Relaxed structures from a DFT study of B on C's site at the Si core of the basal 30° Shockley partial in SiC (P63mc)

They can include metastable forms and reference structures, such as a clean host or a free molecule. Learned potentials proposed many of the starting structures, and made any amorphous part.

The defect in the dipole's cell (BC447Si448, charge +1), relaxed in r2SCAN:
896
Lattice="19.1785 -20.1684 -0.681 18.2296 20.1684 0.7312 0 0 12.3107" pbc="T T T"
C 20.719 -0.309 0.031
Si 17.147 0.312 0.042
Si 20.824 -2.199 0.149
C 15.398 -0.33 0.095
B 26.121 -0.268 0.124
Si 11.869 0.265 0.05
C 17.27 -17.958 0.179
Si 20.835 -17.333 0.187
C 20.887 -15.443 0.242
Si 19.108 -4.729 0.236
C 19.058 -2.832 0.169
C 24.448 -2.815 0.214
Si 15.493 -2.218 0.199
C 15.553 -15.434 0.273
Si 19.115 -14.809 0.251
C 19.141 -12.914 0.285
C 24.501 -12.93 0.312
Si 15.587 -12.285 0.318
Si 20.926 -12.291 0.288
C 15.593 -10.403 0.322
C 20.932 -10.4 0.303
Si 17.37 -9.771 0.301
Si 22.714 -9.767 0.325
C 17.363 -7.879 0.287
C 22.707 -7.865 0.322
Si 15.583 -7.26 0.3
Si 20.92 -7.246 0.289
C 15.564 -5.375 0.275
C 20.9 -5.353 0.251
Si 13.783 -4.755 0.314
Si 24.475 -4.71 0.291
C 13.744 -2.862 0.279
Si 10.25 -2.317 0.338
Si 26.261 -2.211 0.28
C 13.806 -12.902 0.357
C 10.257 -10.389 0.425
C 26.288 -10.409 0.385
Si 12.037 -9.771 0.373
C 12.034 -7.891 0.356
Si 10.253 -7.283 0.416
Si 26.285 -7.226 0.396
C 10.25 -5.412 0.421
C 26.284 -5.314 0.368
Si 28.072 -9.777 0.451
C 28.069 -7.864 0.476
Si 8.479 -4.783 0.495
Si 29.891 -4.712 0.535
C 8.487 -2.906 0.534
C 31.67 -5.351 0.589
C 29.928 -2.802 0.587
Si 4.998 -2.221 0.647
Si 8.666 0.247 0.591
C 3.218 -2.844 0.66
Si 31.747 -2.2 0.674
C 5.072 -0.328 0.745
C 31.86 -0.299 0.811
Si 3.324 0.312 0.771
Si 35.421 0.321 0.824
Si 30.14 0.365 0.859
C 3.424 2.202 0.867
Si 7.05 2.786 0.935
Si 33.745 2.848 0.945
C 8.847 2.114 0.989
C 30.212 2.247 1
C 7.09 4.683 0.994
Si 5.303 5.335 0.961
Si 7.112 7.855 1.04
Si 28.499 2.964 1.122
Si 10.698 5.294 1.123
Si 32.022 5.38 1.057
C 10.691 7.209 1.124
C 28.484 4.813 1.155
Si 26.707 5.428 1.245
C 26.71 7.3 1.234
Si 12.473 7.849 1.206
Si 28.488 7.91 1.169
C 12.465 9.75 1.215
Si 24.925 10.404 1.227
C 24.928 12.283 1.222
Si 12.473 12.917 1.244
C 24.968 2.293 1.345
C 12.498 4.682 1.261
C 23.174 4.769 1.331
Si 16.076 5.35 1.332
C 16.052 7.246 1.286
C 21.381 7.272 1.314
Si 17.827 7.878 1.307
Si 23.151 7.903 1.288
C 17.817 9.767 1.293
C 23.149 9.78 1.267
Si 14.249 10.387 1.261
Si 19.595 10.402 1.293
C 14.253 12.29 1.278
C 19.603 12.294 1.298
Si 17.827 12.915 1.305
Si 23.158 12.911 1.269
C 17.851 14.805 1.334
C 23.173 14.793 1.299
Si 16.08 15.437 1.331
Si 21.409 15.432 1.333
C 14.342 2.189 1.429
C 19.706 2.217 1.441
Si 12.525 2.785 1.358
Si 17.916 2.838 1.437
Si 23.2 2.889 1.392
C 17.865 4.727 1.365
Si 21.396 5.384 1.35
C 16.129 17.333 1.389
Si 17.922 17.963 1.408
Si 25.02 0.406 1.544
C 18 19.859 1.486
C 18.062 -0.321 1.587
C 23.325 -0.298 1.578
Si 14.453 0.298 1.607
Si 19.807 0.322 1.553
C 19.93 -17.96 1.711
Si 18.169 -17.328 1.727
C 16.396 -2.846 1.738
C 21.734 -2.824 1.712
Si 18.152 -2.21 1.695
Si 23.506 -2.19 1.711
C 12.665 -0.352 1.698
C 18.215 -15.439 1.783
Si 16.449 -14.803 1.812
Si 21.793 -14.816 1.791
C 16.471 -12.912 1.847
C 21.818 -12.918 1.825
Si 18.254 -12.289 1.829
Si 23.607 -12.297 1.849
C 18.26 -10.401 1.838
Si 20.04 -9.769 1.839
C 14.695 -7.88 1.847
C 20.032 -7.872 1.828
Si 18.249 -7.253 1.819
C 18.227 -5.364 1.786
C 23.582 -5.343 1.831
Si 16.443 -4.739 1.797
Si 21.783 -4.721 1.786
Si 12.83 -2.234 1.81
Si 12.925 -12.273 1.906
C 12.927 -10.398 1.902
C 23.609 -10.4 1.87
Si 14.703 -9.77 1.864
Si 25.394 -9.768 1.915
C 25.388 -7.857 1.925
Si 12.914 -7.264 1.883
Si 23.597 -7.239 1.867
C 12.895 -5.378 1.868
Si 11.114 -4.756 1.944
Si 27.19 -4.696 1.927
C 27.206 -2.784 1.875
Si 9.364 -9.77 1.973
C 9.362 -7.897 1.961
Si 7.589 -7.273 2.021
Si 28.969 -7.239 2.032
C 7.598 -5.399 2.044
C 28.979 -5.333 2.048
C 11.068 -2.831 1.952
Si 5.838 -4.748 2.103
Si 7.665 -2.259 2.116
Si 29.02 -2.191 2.12
Si 32.58 -4.726 2.151
C 5.876 -2.856 2.16
C 32.625 -2.825 2.211
Si 2.347 -2.208 2.21
C 7.826 -0.367 2.194
Si 34.429 -2.203 2.253
C 2.417 -0.314 2.287
C 29.157 -0.28 2.342
C 34.509 -0.306 2.348
Si 0.666 0.319 2.307
Si 6.025 0.287 2.274
Si 32.755 0.332 2.376
C 6.125 2.174 2.442
Si 4.344 2.818 2.424
Si 27.522 0.511 2.472
C 32.843 2.219 2.477
Si 31.1 2.869 2.545
C 4.394 4.711 2.483
Si 9.781 2.725 2.62
C 9.792 4.643 2.625
C 31.125 4.752 2.599
Si 8.001 5.306 2.558
C 8.008 7.218 2.584
C 27.581 2.324 2.659
Si 29.37 5.418 2.684
C 29.375 7.292 2.697
Si 9.793 7.844 2.653
C 9.788 9.75 2.68
Si 11.571 10.386 2.745
Si 25.818 2.94 2.842
C 25.824 4.801 2.806
Si 13.396 5.327 2.802
C 13.376 7.229 2.761
C 24.042 7.288 2.825
Si 15.154 7.865 2.812
Si 25.816 7.91 2.779
C 15.144 9.759 2.806
C 20.485 9.774 2.831
C 25.815 9.78 2.758
Si 16.925 10.395 2.829
Si 22.26 10.406 2.81
C 11.572 12.294 2.769
C 16.931 12.292 2.84
C 22.267 12.293 2.81
Si 15.152 12.914 2.827
Si 20.494 12.917 2.837
C 11.608 2.135 2.899
C 15.192 4.713 2.872
C 20.525 4.74 2.902
Si 18.742 5.364 2.897
Si 24.046 5.408 2.853
C 18.72 7.257 2.854
Si 20.491 7.89 2.85
C 15.176 14.808 2.855
C 20.515 14.803 2.866
Si 18.748 15.436 2.882
C 18.793 17.33 2.937
C 17.039 2.206 2.985
C 22.348 2.234 2.95
Si 15.239 2.824 2.957
Si 20.568 2.852 2.968
C 15.406 -0.334 3.139
C 20.691 -0.313 3.118
C 26.014 -0.269 3.104
Si 17.151 0.311 3.1
Si 22.427 0.338 3.085
C 19.051 -2.835 3.25
Si 20.813 -2.202 3.229
C 17.267 -17.957 3.254
Si 20.837 -17.333 3.262
C 15.552 -15.433 3.348
C 20.888 -15.443 3.319
Si 19.115 -14.808 3.328
C 15.565 -5.376 3.35
C 20.896 -5.355 3.33
Si 19.104 -4.73 3.315
C 13.745 -2.867 3.336
C 24.44 -2.8 3.288
Si 15.493 -2.222 3.264
Si 26.222 -2.159 3.326
Si 11.794 0.254 3.299
C 13.807 -12.902 3.433
C 19.141 -12.914 3.362
C 24.499 -12.926 3.39
Si 15.587 -12.285 3.393
Si 20.926 -12.291 3.365
C 15.593 -10.403 3.396
C 20.932 -10.4 3.38
Si 12.037 -9.771 3.448
Si 17.37 -9.771 3.378
Si 22.714 -9.768 3.403
C 12.034 -7.891 3.433
C 17.363 -7.879 3.363
C 22.705 -7.867 3.401
Si 15.584 -7.26 3.377
Si 20.918 -7.247 3.367
Si 13.784 -4.757 3.386
Si 24.474 -4.706 3.37
C 10.257 -10.388 3.501
C 26.288 -10.408 3.464
Si 28.071 -9.776 3.529
Si 10.253 -7.284 3.484
Si 26.282 -7.229 3.477
C 10.249 -5.415 3.492
C 26.277 -5.32 3.452
C 28.067 -7.863 3.554
Si 8.477 -4.789 3.584
Si 29.89 -4.705 3.617
C 8.475 -2.916 3.645
Si 10.23 -2.316 3.599
C 31.668 -5.349 3.667
C 3.219 -2.844 3.732
C 29.923 -2.792 3.672
Si 4.999 -2.221 3.716
Si 31.738 -2.192 3.753
C 5.082 -0.327 3.788
Si 3.329 0.312 3.828
Si 8.594 0.262 3.84
C 31.818 -0.292 3.889
Si 35.419 0.322 3.898
C 3.427 2.201 3.942
Si 30.067 0.367 3.961
Si 7.036 2.801 4.021
Si 33.742 2.849 4.02
Si 5.3 5.34 4.039
C 8.812 2.137 4.085
C 30.189 2.244 4.076
C 7.082 4.693 4.073
Si 32.021 5.379 4.133
Si 7.112 7.855 4.118
C 10.219 -0.506 4.161
Si 28.461 2.92 4.208
C 28.475 4.79 4.226
Si 10.7 5.294 4.197
C 10.691 7.209 4.2
Si 28.486 7.911 4.245
C 12.504 4.687 4.332
Si 26.707 5.425 4.323
C 26.709 7.299 4.311
Si 12.473 7.849 4.284
C 12.465 9.751 4.293
C 23.149 9.78 4.344
Si 14.248 10.388 4.339
Si 24.925 10.405 4.304
C 24.929 12.284 4.299
Si 12.471 12.919 4.322
Si 23.158 12.912 4.344
C 24.987 2.263 4.41
Si 12.538 2.795 4.429
C 17.864 4.726 4.444
C 23.179 4.758 4.409
Si 16.075 5.348 4.411
Si 21.399 5.379 4.428
C 16.052 7.245 4.364
C 21.383 7.269 4.391
Si 17.826 7.877 4.385
Si 23.151 7.903 4.366
C 17.817 9.767 4.371
Si 19.595 10.401 4.371
C 14.252 12.291 4.356
C 19.602 12.294 4.376
Si 17.827 12.915 4.383
C 17.851 14.805 4.412
C 23.174 14.794 4.371
Si 16.08 15.437 4.408
Si 21.41 15.433 4.408
C 14.359 2.191 4.501
C 19.702 2.216 4.523
Si 17.913 2.836 4.517
Si 23.211 2.873 4.466
C 16.129 17.334 4.464
Si 17.921 17.963 4.485
C 23.347 -0.292 4.628
Si 19.791 0.32 4.637
Si 25.081 0.371 4.576
C 17.997 19.859 4.562
C 18.04 -0.321 4.67
Si 14.539 0.297 4.67
C 19.933 -17.961 4.787
Si 18.169 -17.329 4.802
C 16.384 -2.843 4.817
C 21.731 -2.823 4.787
Si 18.143 -2.21 4.775
Si 23.497 -2.182 4.788
C 12.85 -0.367 4.756
C 18.216 -15.44 4.86
Si 16.449 -14.802 4.889
Si 21.79 -14.812 4.87
C 16.471 -12.911 4.924
C 21.817 -12.915 4.903
Si 18.253 -12.289 4.907
Si 23.606 -12.298 4.928
C 18.259 -10.401 4.916
C 23.609 -10.4 4.949
Si 14.708 -9.775 4.942
Si 20.039 -9.769 4.917
C 14.706 -7.893 4.925
C 20.03 -7.873 4.907
Si 18.247 -7.253 4.898
Si 23.596 -7.238 4.945
C 12.929 -5.418 4.946
C 18.223 -5.364 4.865
C 23.58 -5.341 4.907
Si 16.437 -4.737 4.875
Si 21.781 -4.721 4.863
C 27.189 -2.742 4.924
Si 12.875 -2.261 4.885
Si 12.925 -12.271 4.982
C 12.928 -10.396 4.98
Si 9.366 -9.766 5.05
Si 25.393 -9.768 4.995
C 9.365 -7.888 5.039
C 25.387 -7.857 5.005
Si 12.931 -7.284 4.96
Si 11.155 -4.836 5.018
Si 27.184 -4.673 4.995
C 11.169 -3.008 5.021
Si 7.588 -7.275 5.1
Si 28.965 -7.232 5.11
C 7.59 -5.404 5.124
C 28.972 -5.323 5.125
Si 5.828 -4.754 5.181
Si 32.581 -4.725 5.227
C 5.843 -2.869 5.24
Si 7.602 -2.251 5.198
Si 29.013 -2.157 5.211
C 32.629 -2.825 5.283
Si 2.354 -2.208 5.287
Si 34.43 -2.202 5.327
C 7.614 -0.358 5.294
C 2.436 -0.313 5.362
C 34.512 -0.305 5.415
Si 0.675 0.318 5.381
Si 5.928 0.303 5.365
Si 32.759 0.333 5.439
C 29.141 -0.26 5.475
C 6.1 2.187 5.522
C 32.841 2.222 5.548
Si 4.333 2.83 5.505
Si 31.094 2.869 5.616
C 4.388 4.719 5.561
Si 8.003 5.307 5.635
Si 9.8 2.738 5.688
C 9.797 4.651 5.702
C 31.124 4.753 5.673
Si 29.37 5.42 5.748
C 8.009 7.219 5.662
Si 9.794 7.844 5.731
C 27.582 2.369 5.763
C 13.375 7.227 5.84
C 29.376 7.294 5.768
C 9.788 9.751 5.757
C 25.816 9.783 5.835
Si 11.57 10.388 5.822
C 11.569 12.298 5.847
C 10.245 -0.515 5.901
Si 25.83 2.937 5.911
C 25.82 4.802 5.882
Si 13.393 5.324 5.883
Si 24.047 5.408 5.93
C 18.721 7.257 5.931
C 24.042 7.289 5.902
Si 15.153 7.864 5.89
Si 20.492 7.888 5.928
Si 25.816 7.912 5.855
C 15.143 9.758 5.884
C 20.486 9.773 5.909
Si 16.925 10.394 5.907
Si 22.261 10.407 5.888
C 16.931 12.292 5.917
C 22.268 12.294 5.888
Si 15.152 12.914 5.904
Si 20.495 12.917 5.915
C 15.176 14.808 5.932
C 20.517 14.804 5.944
C 11.639 2.153 5.959
C 22.358 2.231 6.028
Si 15.236 2.823 6.038
Si 20.575 2.85 6.045
C 15.19 4.712 5.953
C 20.528 4.738 5.98
Si 18.744 5.363 5.974
Si 18.75 15.437 5.959
C 18.796 17.332 6.014
C 25.941 -0.289 6.099
Si 27.58 0.553 6.135
C 17.037 2.206 6.069
C 20.706 -0.312 6.191
Si 11.87 0.265 6.206
Si 17.147 0.312 6.201
Si 22.449 0.336 6.151
C 17.268 -17.957 6.329
Si 20.835 -17.333 6.341
C 19.053 -2.834 6.326
Si 20.816 -2.202 6.307
C 15.398 -0.33 6.252
C 15.552 -15.433 6.424
C 20.886 -15.443 6.397
Si 19.114 -14.809 6.406
C 19.14 -12.914 6.44
Si 20.926 -12.291 6.444
C 17.363 -7.878 6.443
Si 20.918 -7.246 6.445
C 15.564 -5.375 6.431
C 20.897 -5.355 6.408
Si 19.105 -4.73 6.393
Si 24.471 -4.703 6.447
C 13.744 -2.862 6.435
C 24.43 -2.804 6.363
Si 15.493 -2.219 6.356
Si 26.203 -2.147 6.383
C 13.806 -12.9 6.509
C 24.502 -12.929 6.468
Si 15.587 -12.285 6.472
C 15.593 -10.402 6.477
C 20.932 -10.399 6.458
C 26.288 -10.408 6.541
Si 12.038 -9.77 6.527
Si 17.37 -9.771 6.456
Si 22.714 -9.767 6.481
C 12.034 -7.89 6.511
C 22.705 -7.864 6.479
Si 15.584 -7.259 6.455
C 26.279 -5.305 6.526
Si 13.783 -4.755 6.469
Si 10.25 -2.317 6.493
C 10.258 -10.388 6.578
Si 28.071 -9.774 6.606
C 28.067 -7.859 6.631
Si 10.254 -7.283 6.572
Si 26.284 -7.221 6.553
C 10.25 -5.412 6.577
C 31.672 -5.35 6.744
Si 8.479 -4.783 6.65
Si 29.894 -4.704 6.692
C 8.487 -2.906 6.69
C 29.936 -2.801 6.743
Si 8.667 0.247 6.746
C 3.218 -2.844 6.815
Si 4.997 -2.221 6.802
Si 31.752 -2.194 6.827
C 5.072 -0.328 6.9
Si 3.324 0.312 6.926
C 31.877 -0.296 6.963
Si 30.145 0.349 7.027
Si 35.42 0.322 6.97
C 3.424 2.202 7.023
C 8.847 2.114 7.144
Si 7.05 2.786 7.091
Si 33.742 2.849 7.093
C 7.09 4.683 7.149
Si 5.303 5.335 7.116
C 30.202 2.247 7.154
Si 32.021 5.381 7.207
Si 7.112 7.855 7.196
Si 28.483 2.979 7.277
C 28.491 4.831 7.306
Si 10.698 5.294 7.278
C 10.691 7.209 7.279
Si 28.488 7.911 7.32
C 12.498 4.682 7.416
Si 26.711 5.432 7.394
C 16.053 7.246 7.441
C 26.709 7.304 7.386
Si 12.473 7.85 7.362
Si 23.152 7.903 7.443
C 12.465 9.752 7.37
C 17.818 9.766 7.448
C 23.149 9.78 7.422
Si 14.248 10.388 7.416
Si 19.596 10.401 7.448
Si 24.926 10.404 7.383
C 14.253 12.291 7.434
C 24.928 12.283 7.378
Si 12.472 12.92 7.399
Si 23.158 12.911 7.424
C 25.001 2.257 7.486
Si 12.524 2.785 7.513
Si 23.222 2.871 7.544
C 17.867 4.726 7.521
C 23.183 4.756 7.487
Si 16.077 5.35 7.488
Si 21.402 5.377 7.506
C 21.384 7.267 7.469
Si 17.827 7.877 7.462
C 19.603 12.294 7.453
Si 17.827 12.916 7.461
C 17.851 14.806 7.489
C 23.173 14.793 7.454
Si 16.081 15.437 7.485
Si 21.409 15.432 7.488
C 16.129 17.335 7.54
Si 25.075 0.357 7.633
C 14.342 2.189 7.585
C 19.709 2.217 7.6
Si 17.918 2.838 7.594
Si 17.921 17.964 7.561
C 17.999 19.859 7.635
C 18.067 -0.321 7.748
C 23.35 -0.297 7.718
Si 19.813 0.322 7.715
Si 14.454 0.298 7.764
C 19.929 -17.96 7.865
Si 18.167 -17.328 7.88
C 18.214 -15.44 7.938
Si 21.793 -14.816 7.947
C 18.227 -5.364 7.943
Si 21.782 -4.72 7.942
C 16.397 -2.845 7.895
C 21.733 -2.823 7.867
Si 18.154 -2.21 7.854
Si 23.503 -2.186 7.869
C 12.665 -0.352 7.854
Si 16.448 -14.803 7.966
C 16.47 -12.912 8.002
C 21.818 -12.918 7.98
Si 18.253 -12.289 7.984
Si 23.607 -12.297 8.004
C 18.26 -10.401 7.994
C 23.61 -10.4 8.025
Si 14.704 -9.768 8.019
Si 20.039 -9.768 7.995
C 14.696 -7.879 8.003
C 20.031 -7.872 7.985
Si 12.914 -7.264 8.038
Si 18.249 -7.252 7.976
Si 23.597 -7.236 8.023
C 12.895 -5.378 8.024
C 23.582 -5.337 7.987
Si 16.443 -4.738 7.953
C 27.207 -2.721 7.992
Si 12.83 -2.234 7.966
Si 12.927 -12.268 8.061
C 12.929 -10.394 8.058
Si 9.365 -9.771 8.127
Si 25.393 -9.767 8.071
C 9.363 -7.897 8.116
C 25.387 -7.854 8.08
Si 11.114 -4.756 8.099
Si 27.19 -4.662 8.069
C 11.068 -2.831 8.107
Si 7.589 -7.273 8.176
Si 28.966 -7.231 8.187
C 7.598 -5.399 8.199
C 28.976 -5.321 8.202
Si 5.838 -4.748 8.258
Si 32.583 -4.726 8.305
C 5.875 -2.856 8.316
Si 7.665 -2.259 8.271
Si 29.053 -2.166 8.284
C 7.825 -0.367 8.35
C 32.633 -2.826 8.364
Si 2.346 -2.208 8.365
Si 34.434 -2.202 8.406
C 2.416 -0.314 8.441
Si 6.024 0.287 8.429
C 34.528 -0.307 8.498
Si 0.665 0.319 8.46
Si 32.78 0.332 8.522
Si 27.65 0.557 8.508
C 29.289 -0.291 8.572
C 6.124 2.174 8.597
C 32.851 2.222 8.626
Si 4.343 2.818 8.58
C 4.394 4.711 8.639
Si 31.107 2.874 8.689
Si 8.001 5.306 8.713
C 8.009 7.218 8.739
C 27.628 2.382 8.848
Si 9.781 2.725 8.775
C 9.792 4.643 8.781
C 31.128 4.758 8.751
Si 29.377 5.434 8.831
Si 9.793 7.845 8.808
C 9.788 9.752 8.834
C 13.376 7.229 8.916
C 29.378 7.304 8.85
Si 25.817 7.911 8.933
C 25.816 9.781 8.913
Si 11.57 10.388 8.9
C 11.57 12.298 8.924
Si 25.858 2.941 8.98
C 15.192 4.713 9.027
C 25.831 4.804 8.954
Si 13.396 5.328 8.957
Si 24.053 5.406 9.006
C 18.722 7.256 9.009
C 24.044 7.287 8.979
Si 15.154 7.865 8.967
Si 20.492 7.888 9.005
C 15.144 9.759 8.961
C 20.486 9.773 8.986
Si 16.925 10.394 8.984
Si 22.261 10.406 8.966
C 16.932 12.292 8.995
C 22.267 12.293 8.966
Si 15.153 12.914 8.982
Si 20.494 12.917 8.993
C 15.178 14.808 9.01
C 20.515 14.803 9.022
Si 18.748 15.436 9.037
C 11.608 2.135 9.055
C 17.039 2.206 9.141
C 22.364 2.232 9.106
Si 15.239 2.824 9.112
Si 20.577 2.85 9.123
C 20.529 4.738 9.058
Si 18.745 5.362 9.052
C 18.792 17.331 9.092
C 26.078 -0.239 9.183
Si 22.469 0.34 9.24
C 15.407 -0.334 9.296
C 20.721 -0.31 9.28
Si 17.152 0.311 9.258
C 17.27 -17.958 9.41
Si 20.836 -17.334 9.417
C 19.058 -2.832 9.407
C 24.457 -2.788 9.438
Si 15.494 -2.222 9.42
Si 20.824 -2.2 9.389
C 15.553 -15.433 9.504
C 20.887 -15.444 9.475
Si 19.114 -14.809 9.483
C 19.14 -12.914 9.518
C 24.499 -12.926 9.545
Si 15.587 -12.285 9.549
Si 20.926 -12.291 9.521
C 20.932 -10.4 9.536
Si 17.371 -9.771 9.533
C 17.363 -7.879 9.519
Si 15.584 -7.259 9.533
Si 20.919 -7.245 9.524
C 15.565 -5.375 9.506
C 20.899 -5.353 9.488
Si 13.784 -4.757 9.542
Si 19.107 -4.728 9.472
Si 24.481 -4.696 9.523
C 13.745 -2.866 9.492
Si 26.242 -2.126 9.467
Si 11.793 0.254 9.454
C 13.806 -12.9 9.589
C 15.593 -10.402 9.552
C 26.288 -10.408 9.618
Si 12.038 -9.771 9.604
Si 22.714 -9.767 9.558
C 12.034 -7.891 9.588
C 22.706 -7.866 9.556
Si 10.254 -7.284 9.64
Si 26.285 -7.222 9.627
C 10.248 -5.415 9.647
C 26.283 -5.309 9.597
C 10.258 -10.387 9.658
Si 28.071 -9.775 9.683
C 28.068 -7.861 9.708
Si 8.477 -4.789 9.739
C 31.674 -5.353 9.822
Si 29.896 -4.711 9.772
C 8.475 -2.916 9.8
C 29.943 -2.81 9.827
Si 10.23 -2.316 9.754
C 3.218 -2.843 9.887
Si 4.999 -2.221 9.871
Si 31.757 -2.193 9.909
C 5.081 -0.327 9.944
Si 3.327 0.311 9.983
Si 8.594 0.262 9.996
C 31.893 -0.295 10.05
Si 35.425 0.321 10.055
Si 30.166 0.364 10.087
C 3.426 2.201 10.097
C 8.812 2.137 10.24
C 30.225 2.251 10.232
Si 7.036 2.801 10.176
Si 33.746 2.848 10.174
C 7.082 4.693 10.229
Si 5.3 5.34 10.195
C 10.219 -0.506 10.316
Si 28.51 2.969 10.342
Si 32.023 5.382 10.286
Si 7.112 7.855 10.273
C 28.494 4.824 10.384
Si 10.7 5.294 10.352
C 10.691 7.209 10.355
Si 12.473 7.849 10.439
Si 28.488 7.912 10.402
C 12.466 9.751 10.448
C 25.006 2.299 10.55
C 12.504 4.687 10.487
Si 26.714 5.427 10.473
C 16.052 7.245 10.519
C 21.384 7.27 10.547
C 26.71 7.3 10.466
Si 17.827 7.877 10.54
Si 23.153 7.903 10.52
C 17.818 9.766 10.526
C 23.15 9.78 10.499
Si 14.249 10.387 10.493
Si 19.595 10.402 10.526
Si 24.926 10.404 10.46
C 14.254 12.29 10.511
C 19.603 12.294 10.531
C 24.929 12.284 10.454
Si 12.474 12.917 10.477
Si 17.827 12.915 10.539
Si 23.158 12.912 10.499
C 23.173 14.794 10.527
Si 12.537 2.795 10.584
Si 23.221 2.882 10.618
C 17.865 4.726 10.598
C 23.182 4.764 10.563
Si 16.075 5.348 10.565
Si 21.401 5.381 10.583
C 17.851 14.805 10.567
Si 16.081 15.437 10.564
Si 21.409 15.433 10.564
C 16.13 17.334 10.621
Si 17.922 17.963 10.641
Si 25.162 0.436 10.69
C 14.358 2.191 10.656
C 19.705 2.217 10.676
Si 17.914 2.836 10.671
C 18.001 19.858 10.719
C 18.048 -0.319 10.825
C 23.42 -0.282 10.804
Si 14.538 0.297 10.825
Si 19.803 0.322 10.791
C 19.932 -17.961 10.944
C 21.752 -2.814 10.944
Si 18.147 -2.208 10.93
C 12.849 -0.367 10.91
Si 18.169 -17.33 10.959
C 18.215 -15.44 11.016
Si 16.449 -14.803 11.045
Si 21.79 -14.813 11.025
C 18.224 -5.363 11.02
Si 16.438 -4.737 11.031
Si 21.79 -4.716 11.018
C 16.387 -2.842 10.973
Si 12.875 -2.26 11.04
Si 23.532 -2.18 10.951
C 16.47 -12.911 11.08
C 21.817 -12.916 11.058
Si 12.926 -12.27 11.14
Si 18.253 -12.289 11.062
Si 23.606 -12.297 11.083
C 12.929 -10.395 11.136
C 18.26 -10.401 11.071
C 23.61 -10.4 11.103
Si 14.709 -9.775 11.097
Si 20.039 -9.769 11.072
Si 25.394 -9.767 11.148
C 14.706 -7.893 11.08
C 20.03 -7.872 11.062
Si 12.931 -7.284 11.116
Si 18.247 -7.252 11.053
Si 23.599 -7.237 11.097
C 12.929 -5.418 11.101
C 23.586 -5.341 11.059
Si 27.193 -4.68 11.142
C 27.21 -2.757 11.071
Si 9.366 -9.766 11.206
C 9.365 -7.889 11.195
C 25.389 -7.855 11.156
Si 11.155 -4.836 11.174
C 11.169 -3.008 11.177
Si 7.588 -7.275 11.256
Si 28.968 -7.238 11.265
C 7.59 -5.404 11.28
C 28.978 -5.333 11.279
Si 5.828 -4.754 11.337
Si 29.029 -2.174 11.346
Si 32.582 -4.728 11.383
C 5.843 -2.869 11.395
C 32.633 -2.828 11.445
Si 7.602 -2.251 11.353
Si 2.354 -2.209 11.443
C 7.614 -0.358 11.449
Si 34.434 -2.204 11.486
C 2.436 -0.314 11.519
Si 0.675 0.317 11.539
Si 5.928 0.303 11.52
C 29.229 -0.265 11.57
C 34.526 -0.308 11.583
Si 32.781 0.331 11.602
C 6.1 2.187 11.677
C 32.853 2.22 11.71
Si 4.333 2.83 11.66
C 4.387 4.719 11.717
Si 9.8 2.738 11.843
Si 31.113 2.874 11.769
C 31.129 4.755 11.833
Si 8.003 5.307 11.79
C 8.009 7.218 11.817
Si 27.675 0.58 11.914
C 27.625 2.386 11.896
C 9.797 4.651 11.857
Si 29.377 5.427 11.91
C 29.378 7.298 11.931
Si 9.794 7.844 11.885
C 9.788 9.751 11.912
C 25.828 4.8 12.039
Si 13.393 5.324 12.038
C 13.375 7.227 11.995
Si 15.153 7.864 12.045
Si 25.818 7.911 12.011
C 15.144 9.758 12.039
C 25.817 9.783 11.991
Si 11.571 10.386 11.977
Si 22.261 10.407 12.043
C 11.572 12.295 12.002
C 22.268 12.294 12.043
C 10.245 -0.515 12.056
C 11.639 2.153 12.114
Si 25.835 2.936 12.074
C 15.19 4.712 12.108
C 20.527 4.74 12.134
Si 18.743 5.363 12.129
Si 24.049 5.408 12.086
C 18.721 7.257 12.086
C 24.044 7.289 12.058
Si 20.491 7.89 12.082
C 20.485 9.774 12.063
Si 16.925 10.394 12.062
C 16.931 12.291 12.073
Si 15.153 12.913 12.059
Si 20.495 12.917 12.07
C 15.178 14.807 12.088
C 20.517 14.804 12.099
Si 18.75 15.437 12.115
C 17.036 2.207 12.222
C 22.361 2.237 12.179
Si 15.235 2.823 12.193
Si 20.575 2.852 12.198
C 18.796 17.331 12.17
Si 22.466 0.343 12.307
